Relaxed crystal structures

CuCo2O4 (P2/m), relaxed in r2SCAN:
{"group": "P2/m", "cell": {"a": 4.888, "b": 2.796, "c": 5.832, "beta": 106.72}, "sites": [["Cu", "1a", 0, 0, 0], ["Co", "1f", 0, 0.5, 0.5], ["Co", "1g", 0.5, 0, 0.5], ["O", "2m", 0.1056, 0, 0.3241], ["O", "2n", 0.612, 0.5, 0.3353]]}

Cu3(BO3)2 (P-62m), relaxed in r2SCAN:
{"group": "P-62m", "cell": {"a": 8.355, "c": 2.881}, "sites": [["Cu", "3f", 0.4169, 0, 0], ["B", "2d", "1/3", "2/3", 0.5], ["O", "6k", 0.4937, 0.1781, 0.5]]}

Cu4Rh5O10 (C2/m), relaxed in r2SCAN:
{"group": "C2/m", "cell": {"a": 26.748, "b": 3.071, "c": 5.937, "beta": 107.14}, "sites": [["Cu", "4i", 0.6035, 0, 0.0027], ["Cu", "4i", 0.1994, 0, 0.001], ["Rh", "2d", 0, 0.5, 0.5], ["Rh", "4i", 0.0994, 0, 0.5012], ["Rh", "4i", 0.3, 0, 0.4984], ["O", "4i", 0.0234, 0, 0.3373], ["O", "4i", 0.2216, 0, 0.3223], ["O", "4i", 0.4215, 0, 0.318], ["O", "4i", 0.6218, 0, 0.3237], ["O", "4i", 0.8212, 0, 0.32]]}

Cu5Ni2O8 (Immm), relaxed in r2SCAN:
{"group": "Immm", "cell": {"a": 6.068, "b": 6.51, "c": 8.973}, "sites": [["Cu", "2a", 0, 0, 0], ["Ni", "2b", 0.5, 0, 0], ["Ni", "2d", 0, 0.5, 0], ["Cu", "8k", 0.25, 0.25, 0.25], ["O", "8m", 0.2744, 0, 0.1385], ["O", "8l", 0, 0.2958, 0.1367]]}

Cu5Zn2O8 (Immm), relaxed in r2SCAN:
{"group": "Immm", "cell": {"a": 6.361, "b": 6.491, "c": 8.986}, "sites": [["Cu", "2a", 0, 0, 0], ["Cu", "8k", 0.25, 0.25, 0.25], ["Zn", "2c", 0.5, 0.5, 0], ["Zn", "2d", 0.5, 0, 0.5], ["O", "8l", 0, 0.2085, 0.1417], ["O", "8m", 0.2302, 0, 0.3536]]}

Cu5Pd2O8 (Immm), relaxed in r2SCAN:
{"group": "Immm", "cell": {"a": 6.344, "b": 6.712, "c": 8.919}, "sites": [["Cu", "2a", 0, 0, 0], ["Pd", "2b", 0.5, 0, 0], ["Pd", "2d", 0, 0.5, 0], ["Cu", "8k", 0.25, 0.25, 0.25], ["O", "8m", 0.2604, 0, 0.147], ["O", "8l", 0, 0.2833, 0.147]]}

Cu5Pd2O8 (C2/m), relaxed in r2SCAN:
{"group": "C2/m", "cell": {"a": 10.733, "b": 6.552, "c": 6.282, "beta": 121.16}, "sites": [["Cu", "2a", 0, 0, 0], ["Pd", "4e", 0.25, 0.25, 0], ["Cu", "4f", 0.25, 0.25, 0.5], ["Cu", "2b", 0, 0.5, 0], ["Cu", "2c", 0, 0, 0.5], ["O", "4i", 0.1245, 0, 0.8582], ["O", "4i", 0.1558, 0, 0.4398], ["O", "8j", 0.1329, 0.2898, 0.1593]]}
